Relaxed structures from a DFT study of one Ca atom on free-standing graphene with a six-atom hole (one ring) whose 6 rim atoms are replaced by O

They can include metastable forms and reference structures, such as a clean host or a free molecule. Learned potentials proposed many of the starting structures, and made any amorphous part.

A slab (C60CaO6), relaxed in r2SCAN+rVV10:
67
Lattice="14.7285 0 0 -7.3642 12.7552 0 0 0 14" pbc="T T F"
Ca -0.001 0.002 6.999
C 3.649 0.695 6.999
C 6.122 0.705 7
C 8.603 0.705 7.001
C 11.077 0.695 7.001
O 2.418 1.395 6.999
C 4.884 1.405 7
C 7.363 1.416 7.001
C 9.843 1.405 7.001
O 12.309 1.395 7.001
O -0.002 2.791 7
C 2.426 2.811 6.999
C 4.896 2.826 7
C 7.363 2.829 7
C 9.83 2.826 7.001
C 12.299 2.812 7.001
C -1.223 3.508 7
C 1.221 3.506 7
C 3.66 3.526 7
C 6.126 3.536 7
C 8.599 3.537 7.001
C 11.066 3.525 7.001
C -1.226 4.933 7
C 1.223 4.933 7
C 3.673 4.948 7
C 11.053 4.949 7.001
C 6.132 4.961 7
C 8.594 4.961 7.001
C -2.451 5.655 7.001
C -0.001 5.653 7
C 2.448 5.655 7
C 4.908 5.668 7
C 7.363 5.678 7.001
C 9.818 5.667 7.001
C -2.456 7.085 7.001
C -0.001 7.074 7.001
C 2.454 7.085 7.001
C 4.914 7.097 7.001
C 7.363 7.099 7.001
C 9.813 7.097 7.001
C -3.691 7.803 7.001
C -1.232 7.791 7.001
C 1.23 7.791 7.001
C 3.689 7.805 7.001
C 6.139 7.819 7.001
C 8.587 7.82 7.001
C -3.705 9.227 7
C -1.237 9.216 7.001
C 1.236 9.216 7.001
C 3.702 9.226 7.001
C 6.141 9.246 7.001
C 8.585 9.244 7.001
C -4.937 9.94 7
C -2.468 9.926 7
C -0.001 9.923 7.001
C 2.466 9.926 7.001
C 4.936 9.942 7.001
O 7.364 9.961 7.001
C -2.481 11.347 7
C -0.002 11.337 7.001
C 2.478 11.347 7.001
O -4.947 11.358 7
O 4.944 11.358 7.001
C -1.241 12.047 7.001
C 1.24 12.047 7.001
C -3.715 12.057 7
C 3.713 12.057 7.001
